Relaxed structures: P-6m2 WN(10-10) on Fm-3m TaN(100)

9 cells of WN(10-10) on 8 of TaN(100), with [0001] along [001]; the film is strained by +2.8% and +1.3% in the plane and −1.3% along its normal. The learned potential PET-MAD placed the film on the substrate, for up to three pairs of terminations. DFT then relaxed up to 6 Å on each side of the interface, with the rest of the substrate held and the rest of the film rigid, and the same atoms of each slab alone.

The interface (93 N, 48 Ta and 45 W atoms), relaxed in r2SCAN+rVV10:
186
Lattice="6.2063 6.2063 0 -6.2063 6.2063 0 0 0 38.4" pbc="T T F"
N -0.277 3.003 7.27
N 2.826 3.003 7.27
N -3.381 6.106 7.27
N -0.277 6.106 7.27
N 2.826 6.106 7.27
N 5.929 6.106 7.27
N -0.277 9.209 7.27
N 2.826 9.209 7.27
Ta 1.272 1.448 7.631
Ta -1.831 4.551 7.631
Ta 1.272 4.551 7.631
Ta 4.376 4.551 7.631
Ta -1.831 7.654 7.631
Ta 1.272 7.654 7.631
Ta 4.376 7.654 7.631
Ta 1.272 10.757 7.631
Ta -0.238 3.025 9.556
Ta 2.865 3.025 9.556
Ta -3.341 6.128 9.556
Ta -0.238 6.128 9.556
Ta 2.865 6.128 9.556
Ta 5.969 6.128 9.556
Ta -0.238 9.231 9.556
Ta 2.865 9.231 9.556
N 1.314 1.476 9.808
N -1.789 4.58 9.808
N 1.314 4.58 9.808
N 4.418 4.579 9.808
N -1.789 7.683 9.808
N 1.314 7.683 9.808
N 4.418 7.683 9.808
N 1.314 10.786 9.808
N -0.301 3.011 11.811
N 2.802 3.011 11.811
N -3.404 6.114 11.811
N -0.301 6.114 11.811
N 2.802 6.114 11.811
N 5.905 6.114 11.811
N -0.301 9.217 11.811
N 2.802 9.217 11.811
Ta 1.259 1.462 12.023
Ta -1.844 4.565 12.023
Ta 1.259 4.565 12.023
Ta 4.362 4.565 12.023
Ta -1.844 7.668 12.023
Ta 1.259 7.668 12.023
Ta 4.362 7.668 12.023
Ta 1.259 10.771 12.023
Ta -3.359 5.918 14.016
Ta -0.238 9.025 14.001
Ta -0.072 2.985 14.061
N -1.602 4.54 14.116
N 1.252 4.768 14.097
Ta 3.008 6.086 14.055
Ta -0.277 6.314 14.057
N -4.916 7.42 14.106
N 4.354 7.879 14.09
N -1.801 10.522 14.094
N 1.059 10.786 14.118
Ta 2.673 2.987 14.174
Ta 5.736 6.106 14.153
N 1.513 7.629 14.161
N -2.03 7.653 14.173
Ta 2.805 9.389 14.172
N -0.304 9.365 16.136
Ta 1.269 1.501 16.219
Ta -1.939 4.543 16.216
Ta 1.357 4.479 16.213
Ta 4.306 4.607 16.222
Ta 4.421 7.568 16.205
N -0.296 3.02 16.329
N -0.257 6.027 16.324
N -3.362 6.143 16.302
Ta -1.682 7.685 16.335
Ta 1.157 7.705 16.3
Ta 1.376 10.711 16.255
N 2.883 2.931 16.422
N 5.983 6.048 16.387
N 2.774 6.16 16.351
N 2.856 9.106 16.415
N 1.261 1.435 18.336
N -1.808 4.517 18.329
N 1.283 4.518 18.329
N 4.354 4.561 18.334
N 4.413 7.617 18.327
Ta -0.275 9.099 18.327
N -1.88 7.535 18.422
N 1.325 7.561 18.393
N 1.339 10.771 18.36
Ta 2.814 9.181 18.742
Ta -0.272 2.972 18.806
Ta 2.867 2.965 18.763
Ta 5.923 6.043 18.753
Ta -0.265 6.122 18.785
Ta 2.85 6.062 19.001
Ta -3.379 6.054 19.064
N -0.27 7 20.686
N -2.434 9.176 20.665
N 1.906 9.16 20.658
N -0.271 11.33 20.651
N -0.258 2.959 20.783
N -2.441 5.124 20.81
N 1.899 5.145 20.801
N -4.296 7.001 20.812
N 3.764 6.996 20.79
W -0.263 9.177 21.373
W -0.285 0.87 21.502
W -2.344 2.956 21.49
W 1.82 2.956 21.509
W -0.245 5.043 21.518
W 3.876 5.011 21.516
W 1.795 7.117 21.527
W -4.409 5.025 21.558
W -2.333 7.093 21.589
N 0.746 1.897 23.131
N -1.288 3.998 23.133
N 2.854 3.998 23.145
N 4.874 6.018 23.134
N 0.801 6.105 23.147
N 2.818 8.121 23.138
N -1.253 8.224 23.097
N 0.733 10.144 23.118
N -3.401 6.021 23.2
W -1.293 1.932 23.905
W -3.431 3.932 23.884
W 0.805 4.037 23.922
W -1.384 6.012 23.884
W -5.406 6.082 23.895
W 2.855 6.09 23.912
W -3.32 8.143 23.869
W 0.697 8.11 23.91
W -1.254 10.205 23.914
N -0.251 2.975 25.556
N -2.319 5.044 25.556
N 1.818 5.044 25.556
N -4.388 7.112 25.556
N -0.251 7.112 25.556
N 3.887 7.112 25.556
N -2.319 9.181 25.556
N 1.818 9.181 25.556
N -0.251 11.25 25.556
W -0.249 0.908 26.355
W -2.318 2.977 26.355
W 1.82 2.977 26.355
W -4.386 5.046 26.355
W -0.249 5.046 26.355
W 3.889 5.046 26.355
W -2.318 7.115 26.355
W 1.82 7.115 26.355
W -0.249 9.183 26.355
N 0.786 1.947 27.973
N -1.283 4.016 27.973
N 2.854 4.015 27.973
N -3.352 6.084 27.973
N 0.786 6.084 27.973
N 4.923 6.084 27.973
N -1.283 8.153 27.973
N 2.855 8.153 27.973
N 0.786 10.222 27.973
W -1.278 1.952 28.807
W -3.347 4.021 28.807
W 0.79 4.021 28.807
W -5.416 6.09 28.807
W -1.278 6.09 28.807
W 2.859 6.09 28.807
W -3.347 8.159 28.807
W 0.79 8.159 28.807
W -1.278 10.228 28.807
N -0.245 2.985 30.447
N -2.313 5.054 30.447
N 1.824 5.054 30.447
N -4.382 7.122 30.447
N -0.245 7.122 30.447
N 3.893 7.122 30.447
N -2.313 9.191 30.447
N 1.824 9.191 30.447
N -0.245 11.26 30.447
W -0.246 0.915 31.114
W -2.314 2.983 31.114
W 1.823 2.983 31.114
W -4.383 5.052 31.114
W -0.246 5.052 31.114
W 3.892 5.052 31.114
W -2.314 7.121 31.114
W 1.823 7.121 31.114
W -0.246 9.19 31.114

The strained slab of P-6m2 WN(10-10) alone (45 N and 45 W atoms), relaxed in r2SCAN+rVV10:
90
Lattice="6.2063 6.2063 0 -6.2063 6.2063 0 0 0 24" pbc="T T F"
N -0.227 3.033 6.837
N -2.296 5.102 6.837
N 1.841 5.102 6.837
N -4.365 7.171 6.837
N -0.228 7.171 6.837
N 3.91 7.171 6.837
N -2.296 9.239 6.837
N 1.841 9.239 6.837
N -0.228 11.308 6.837
W -0.227 0.964 7.515
W -2.296 3.033 7.515
W 1.841 3.033 7.515
W -4.365 5.102 7.515
W -0.228 5.102 7.515
W 3.91 5.102 7.515
W -2.297 7.171 7.515
W 1.841 7.171 7.515
W -0.228 9.24 7.515
N 0.808 2.001 9.172
N -1.261 4.069 9.172
N 2.877 4.07 9.172
N -3.329 6.138 9.172
N 0.808 6.138 9.172
N 4.945 6.138 9.172
N -1.26 8.207 9.172
N 2.877 8.207 9.172
N 0.808 10.276 9.172
W -1.263 1.999 9.913
W -3.332 4.067 9.913
W 0.806 4.068 9.913
W -5.4 6.137 9.913
W -1.263 6.136 9.913
W 2.874 6.136 9.913
W -3.331 8.205 9.913
W 0.806 8.205 9.913
W -1.263 10.274 9.913
N -0.232 3.029 11.575
N -2.301 5.098 11.575
N 1.837 5.098 11.575
N -4.37 7.167 11.575
N -0.232 7.167 11.575
N 3.906 7.167 11.575
N -2.301 9.235 11.575
N 1.837 9.235 11.575
N -0.232 11.304 11.575
W -0.23 0.962 12.373
W -2.299 3.031 12.373
W 1.838 3.031 12.373
W -4.368 5.1 12.373
W -0.23 5.1 12.373
W 3.907 5.1 12.373
W -2.299 7.169 12.373
W 1.838 7.169 12.373
W -0.23 9.238 12.373
N 0.804 2.001 13.991
N -1.265 4.07 13.991
N 2.873 4.07 13.991
N -3.333 6.138 13.991
N 0.804 6.138 13.991
N 4.942 6.138 13.991
N -1.265 8.207 13.991
N 2.873 8.207 13.991
N 0.804 10.276 13.991
W -1.26 2.007 14.826
W -3.329 4.075 14.826
W 0.809 4.075 14.826
W -5.398 6.144 14.826
W -1.26 6.144 14.826
W 2.877 6.144 14.826
W -3.329 8.213 14.826
W 0.809 8.213 14.826
W -1.26 10.282 14.826
N -0.226 3.039 16.465
N -2.295 5.108 16.465
N 1.843 5.108 16.465
N -4.364 7.176 16.465
N -0.226 7.176 16.465
N 3.911 7.176 16.465
N -2.295 9.245 16.465
N 1.843 9.245 16.465
N -0.226 11.314 16.465
W -0.227 0.969 17.133
W -2.296 3.038 17.133
W 1.842 3.037 17.133
W -4.365 5.106 17.133
W -0.227 5.106 17.133
W 3.91 5.106 17.133
W -2.296 7.175 17.133
W 1.842 7.175 17.133
W -0.227 9.244 17.133
